Relaxed structures from a DFT study of a free-standing (101) film of 8 cation layers cut from polar orthorhombic (Pca21) Hf0.5Zr0.5O2; polar axis c, Hf and Zr in alternate planes, with 1 H2O taken up on each face and 1 × (H⁺ taken off on the positive face and H⁺ added on the negative face) per 37 Å² cell

They can include metastable forms, forms that only their symmetry keeps from distorting, and reference structures, such as a clean host or a free molecule. Many lattices were held, and may come from another functional. Learned potentials proposed many of the starting structures, and made any amorphous part.

A film (4 H, 8 Hf, 34 O and 8 Zr atoms), relaxed in r2SCAN+rVV10:
54
Lattice="5.0387 0 0 0 7.3042 0 0 0 30.3" pbc="T T F"
H 4.046 1.453 6.987
O 1.769 6.023 7.31
O 4.407 1.084 7.796
O 2.023 2.322 8.057
Zr 1.21 4.359 8.268
Hf 1.249 0.397 8.359
O 4.327 3.972 8.46
O 0.487 6.124 9.468
Zr 3.64 2.308 9.651
O 2.743 0.178 9.833
O 2.235 4.057 9.99
O 0.399 1.434 10.101
Hf 3.768 5.599 10.273
O 4.605 3.953 11.071
Zr 1.351 0.322 11.635
O 2.758 2.036 11.655
O 2.307 5.626 11.88
O 4.585 6.676 11.89
Hf 1.36 3.676 11.968
O 0.428 1.985 12.765
Zr 3.688 5.711 13.549
O 2.285 0.179 13.57
O 0.408 4.68 13.632
Hf 3.686 1.793 13.709
O 2.727 3.676 13.667
O 4.629 0.099 14.548
Zr 1.329 3.798 15.331
O 4.63 2.752 15.416
O 2.701 5.573 15.404
O 2.298 1.805 15.495
Hf 1.341 7.226 15.553
O 0.344 5.492 16.295
Zr 3.689 1.925 17.13
O 0.368 0.826 17.245
O 2.315 3.694 17.223
O 2.732 7.218 17.311
Hf 3.676 5.314 17.353
O 4.684 3.6 18.118
Zr 1.348 0.049 18.956
O 2.65 1.808 19
O 2.214 5.374 19.081
O 4.629 6.198 19.079
Hf 1.366 3.442 19.238
O 0.3 1.691 19.922
Zr 3.589 5.496 20.677
O 2.84 3.533 20.849
O 0.367 4.402 20.93
O 2.365 7.272 20.853
Hf 3.674 1.608 20.985
H 0.312 3.79 21.694
O 4.588 7.029 21.818
H 0.515 6.991 21.887
O 4.384 2.423 22.687
H 4.844 1.859 23.313

A film (4 H, 8 Hf, 34 O and 8 Zr atoms), relaxed in r2SCAN+rVV10:
54
Lattice="5.0387 0 0 0 7.3042 0 0 0 30.7" pbc="T T F"
H 4.041 1.473 7.01
O 1.76 6.043 7.334
O 4.399 1.102 7.82
O 2.014 2.342 8.085
Zr 1.202 4.379 8.292
Hf 1.241 0.417 8.385
O 4.321 3.986 8.476
O 0.478 6.142 9.493
Zr 3.633 2.331 9.672
O 2.734 0.197 9.86
O 2.231 4.08 10.015
O 0.39 1.451 10.125
Hf 3.761 5.622 10.302
O 4.602 3.971 11.089
Zr 1.343 0.342 11.661
O 2.75 2.059 11.679
O 2.301 5.644 11.909
O 4.577 6.697 11.919
Hf 1.353 3.698 11.991
O 0.42 2.006 12.788
O 2.278 0.201 13.593
Zr 3.676 5.735 13.583
Hf 3.677 1.811 13.728
O 2.723 3.696 13.695
O 0.398 4.704 13.654
O 4.623 0.119 14.577
Zr 1.322 3.82 15.348
O 4.629 2.758 15.438
O 2.685 5.607 15.436
O 2.287 1.814 15.52
Hf 1.323 7.239 15.592
O 0.317 5.498 16.329
Zr 3.683 1.924 17.133
O 2.302 3.738 17.218
O 0.366 0.821 17.284
Hf 3.667 5.341 17.417
O 2.744 7.237 17.369
O 4.639 3.575 18.142
Zr 1.362 0.052 19.021
O 2.625 1.917 18.986
O 2.183 5.368 19.138
Hf 1.312 3.469 19.201
O 4.684 6.127 19.174
O 0.302 1.576 19.954
O 2.641 0.096 20.769
Zr 3.578 5.508 20.801
Hf 3.648 1.898 20.933
O 0.033 3.933 20.909
O 2.554 3.619 20.989
H 0.64 3.966 21.661
O 4.48 6.142 22.43
O 4.117 1.652 22.833
H 4.421 7.016 22.847
H 3.838 1.969 23.69

A film (4 H, 8 Hf, 34 O and 8 Zr atoms), relaxed in r2SCAN+rVV10:
54
Lattice="5.0387 0 0 0 7.3042 0 0 0 30.3" pbc="T T F"
H 4.053 1.466 7
O 1.774 6.034 7.322
O 4.413 1.095 7.809
O 2.028 2.333 8.07
Zr 1.216 4.37 8.281
Hf 1.255 0.408 8.372
O 4.333 3.982 8.471
O 0.493 6.134 9.482
Zr 3.645 2.32 9.663
O 2.748 0.188 9.846
O 2.241 4.067 10.003
O 0.404 1.444 10.114
Hf 3.773 5.61 10.287
O 4.611 3.961 11.082
Zr 1.355 0.331 11.648
O 2.762 2.045 11.668
O 2.311 5.634 11.894
O 4.589 6.685 11.905
Hf 1.364 3.685 11.981
O 0.431 1.994 12.779
O 2.288 0.187 13.584
O 0.41 4.687 13.643
Zr 3.69 5.72 13.564
Hf 3.688 1.801 13.722
O 2.731 3.685 13.68
O 4.631 0.108 14.565
Zr 1.33 3.804 15.342
O 4.631 2.76 15.431
O 2.701 5.581 15.417
O 2.3 1.812 15.507
Hf 1.343 7.236 15.571
O 0.345 5.499 16.305
Zr 3.689 1.931 17.146
O 2.316 3.695 17.235
O 0.374 0.844 17.267
O 2.733 7.227 17.327
Hf 3.676 5.319 17.36
O 4.683 3.606 18.137
Zr 1.348 0.054 18.979
O 2.661 1.815 19.027
O 2.213 5.378 19.083
O 4.634 6.201 19.073
Hf 1.371 3.444 19.249
O 0.314 1.706 19.969
Zr 3.591 5.505 20.672
O 2.834 3.548 20.876
O 0.372 4.406 20.938
O 2.368 7.268 20.858
Hf 3.675 1.604 21.015
H 0.367 3.793 21.695
O 4.595 7.011 21.791
H 0.512 6.999 21.939
O 4.3 2.294 22.782
H 3.827 2.946 23.3
